Relaxed crystal structures

IrPS (P21/c), relaxed in r2SCAN:
{"group": "P2_1/c", "cell": {"a": 5.661, "b": 5.666, "c": 5.676, "beta": 91.49}, "sites": [["Ir", "2a", 0, 0, 0], ["Ir", "2d", 0.5, 0, 0.5], ["P", "4e", 0.3917, 0.3884, 0.3865], ["S", "4e", 0.1213, 0.6156, 0.8863]]}
